Relaxed structures: P213 PtAl(100) on P6/mmm ScB2(10-11)

3 cells of PtAl(100) on 5 of ScB2(10-11), with [010] along [2-1-1-3]; the film is strained by +2.1% and −3.5% in the plane and +0.9% along its normal. The learned potential PET-MAD placed the film on the substrate, for up to three pairs of terminations. DFT then relaxed up to 6 Å on each side of the interface, with the rest of the substrate held and the rest of the film rigid, and the same atoms of each slab alone.

The interface (30 Al, 60 B, 30 Pt and 30 Sc atoms), relaxed in r2SCAN+rVV10:
150
Lattice="1.5716 4.4573 0 -14.1448 4.4573 0 0 0 38.4" pbc="T T F"
B -6.283 2.534 7.362
B -3.14 2.534 7.362
B 0.003 2.534 7.362
B -10.998 6.991 7.362
B -7.855 6.991 7.362
Sc -1.571 0.629 7.455
Sc -12.573 5.086 7.455
Sc -9.43 5.087 7.455
Sc -6.286 5.087 7.455
Sc -3.143 5.087 7.455
B -7.855 3.102 7.82
B -4.712 3.102 7.82
B -1.568 3.102 7.82
B -12.57 7.56 7.82
B -9.426 7.56 7.82
B -11 4.272 9.29
B -7.857 4.272 9.29
B -4.714 4.272 9.29
B -1.57 4.272 9.29
B -12.572 8.729 9.29
Sc -6.287 2.298 9.712
Sc -3.143 2.298 9.712
Sc 0 2.298 9.712
Sc -11.001 6.755 9.712
Sc -7.858 6.755 9.712
B -12.573 4.798 9.998
B -9.43 4.798 9.998
B -6.287 4.798 9.998
B -3.144 4.798 9.998
B 0 4.798 9.998
B -1.57 1.428 11.457
B -12.572 5.885 11.457
B -9.429 5.885 11.457
B -6.285 5.885 11.457
B -3.142 5.885 11.457
Sc -11.002 3.941 11.808
Sc -7.859 3.941 11.808
Sc -4.716 3.941 11.808
Sc -1.572 3.941 11.808
Sc -12.574 8.399 11.808
B -3.143 1.976 12.164
B 0 1.976 12.164
B -11.002 6.433 12.164
B -7.858 6.433 12.164
B -4.715 6.433 12.164
B -9.43 3.084 13.601
B -6.287 3.084 13.601
B -3.143 3.084 13.601
B 0 3.084 13.601
B -11.001 7.541 13.601
Sc -1.57 1.137 13.966
Sc -12.572 5.587 13.965
Sc -9.432 5.584 13.972
Sc -6.292 5.591 13.983
Sc -3.146 5.596 13.964
B -11.009 3.629 14.31
B -7.854 3.632 14.327
B -4.72 3.643 14.316
B -1.572 3.637 14.309
B -12.57 8.092 14.31
B -0.002 0.282 15.744
B -11.016 4.724 15.747
B -1.575 4.756 15.732
B -7.859 4.743 15.768
B -4.718 4.764 15.758
Sc -6.283 2.814 16.132
Sc -3.147 2.823 16.087
Sc 0.002 2.808 16.082
Sc -11.023 7.233 16.114
Sc -7.862 7.245 16.135
B -1.552 0.823 16.434
B -12.6 5.277 16.467
B -9.439 5.268 16.461
B -6.281 5.297 16.496
B -3.149 5.325 16.454
B -1.566 2.001 17.806
B -9.469 6.39 17.82
B -4.697 2.008 17.867
B -12.607 6.402 17.881
B -6.276 6.416 17.913
Sc -11.04 4.371 18.231
Sc -1.538 4.485 18.162
Sc -4.653 4.497 18.34
Sc -0.04 0.019 18.368
B -3.109 2.508 18.424
B -0.021 2.494 18.44
Sc -7.908 4.482 18.364
B -11.048 6.86 18.54
B -7.901 6.921 18.522
B -6.255 2.552 18.573
Pt -1.672 2.177 20.137
Al -6.192 6.234 20.235
Pt -6.187 3.719 20.489
Pt -10.879 5.405 20.604
Pt -8.442 7.081 20.644
Al -11.012 7.888 20.562
Al -1.747 4.786 20.849
Pt 0.681 4.052 21.199
Al -3.871 2.958 21.294
Al -13.354 6.001 21.258
Al -8.555 4.528 21.366
Pt -4.046 5.489 21.45
Pt -6.695 5.467 22.848
Al -1.77 1.375 22.891
Al -6.552 2.923 22.944
Al -11.224 4.375 22.885
Pt -11.392 6.968 22.917
Pt -1.932 3.858 23.052
Pt -4.172 2.14 23.819
Al 0.43 3.219 23.806
Pt -8.927 3.667 23.795
Al -4.337 4.676 23.834
Pt -13.602 5.161 23.825
Al -9.041 6.233 23.754
Al -6.363 6.269 25.348
Pt -1.501 2.233 25.38
Pt -6.229 3.744 25.367
Al -1.624 4.786 25.413
Pt -10.92 5.238 25.353
Al -11.052 7.766 25.368
Al -3.856 2.985 26.265
Pt 0.73 4.035 26.269
Al -8.571 4.471 26.265
Pt -3.985 5.521 26.269
Al -13.286 5.956 26.265
Pt -8.7 7.007 26.269
Al -1.794 1.412 27.823
Al -6.509 2.898 27.823
Pt -1.929 3.941 27.796
Al -11.224 4.384 27.823
Pt -6.644 5.427 27.796
Pt -11.359 6.913 27.796
Pt -4.158 2.137 28.648
Pt -8.873 3.623 28.648
Pt -13.588 5.109 28.648
Al 0.397 3.182 28.714
Al -4.318 4.667 28.714
Al -9.033 6.153 28.714
Pt -1.524 2.209 30.255
Pt -6.239 3.695 30.255
Pt -10.954 5.181 30.255
Al -1.651 4.735 30.384
Al -6.366 6.221 30.384
Al -11.081 7.707 30.384
Al -3.847 2.994 31.084
Pt 0.76 4.005 31.051
Al -8.562 4.48 31.084
Pt -3.955 5.49 31.051
Al -13.277 5.966 31.084
Pt -8.67 6.976 31.051

The strained slab of P213 PtAl(100) alone (30 Al and 30 Pt atoms), relaxed in r2SCAN+rVV10:
60
Lattice="1.5716 4.4573 0 -14.1448 4.4573 0 0 0 24" pbc="T T F"
Al -1.644 4.814 6.748
Al -6.359 6.299 6.748
Al -11.074 7.785 6.748
Pt -1.591 2.262 6.786
Pt -6.306 3.747 6.786
Pt -11.021 5.233 6.786
Al -3.932 2.963 7.425
Al -8.647 4.449 7.425
Al -13.362 5.935 7.425
Pt 0.703 3.991 7.565
Pt -4.013 5.476 7.565
Pt -8.727 6.962 7.565
Al -1.842 1.407 9.121
Al -6.557 2.892 9.121
Al -11.272 4.378 9.121
Pt -1.989 3.956 9.166
Pt -6.705 5.441 9.166
Pt -11.419 6.927 9.166
Pt -4.204 2.185 9.999
Al 0.372 3.222 9.996
Pt -8.918 3.671 9.999
Al -4.343 4.707 9.996
Pt -13.633 5.157 9.999
Al -9.058 6.193 9.996
Pt -1.533 2.254 11.562
Pt -6.248 3.739 11.562
Al -1.663 4.789 11.569
Pt -10.963 5.225 11.562
Al -6.378 6.275 11.569
Al -11.093 7.761 11.569
Al -3.884 2.993 12.452
Pt 0.701 4.043 12.457
Al -8.599 4.479 12.452
Pt -4.013 5.529 12.457
Al -13.314 5.965 12.452
Pt -8.728 7.015 12.457
Al -1.823 1.421 14.01
Al -6.538 2.906 14.01
Pt -1.958 3.95 13.983
Al -11.253 4.392 14.01
Pt -6.673 5.435 13.983
Pt -11.388 6.921 13.983
Pt -4.187 2.145 14.835
Pt -8.902 3.631 14.835
Pt -13.617 5.117 14.835
Al 0.369 3.19 14.901
Al -4.346 4.676 14.901
Al -9.061 6.162 14.901
Pt -1.553 2.217 16.442
Pt -6.268 3.703 16.442
Pt -10.983 5.189 16.442
Al -1.679 4.743 16.571
Al -6.394 6.229 16.571
Al -11.109 7.715 16.571
Pt 0.731 4.013 17.238
Pt -3.983 5.499 17.238
Pt -8.698 6.984 17.238
Al -3.875 3.002 17.271
Al -8.59 4.488 17.271
Al -13.305 5.974 17.271
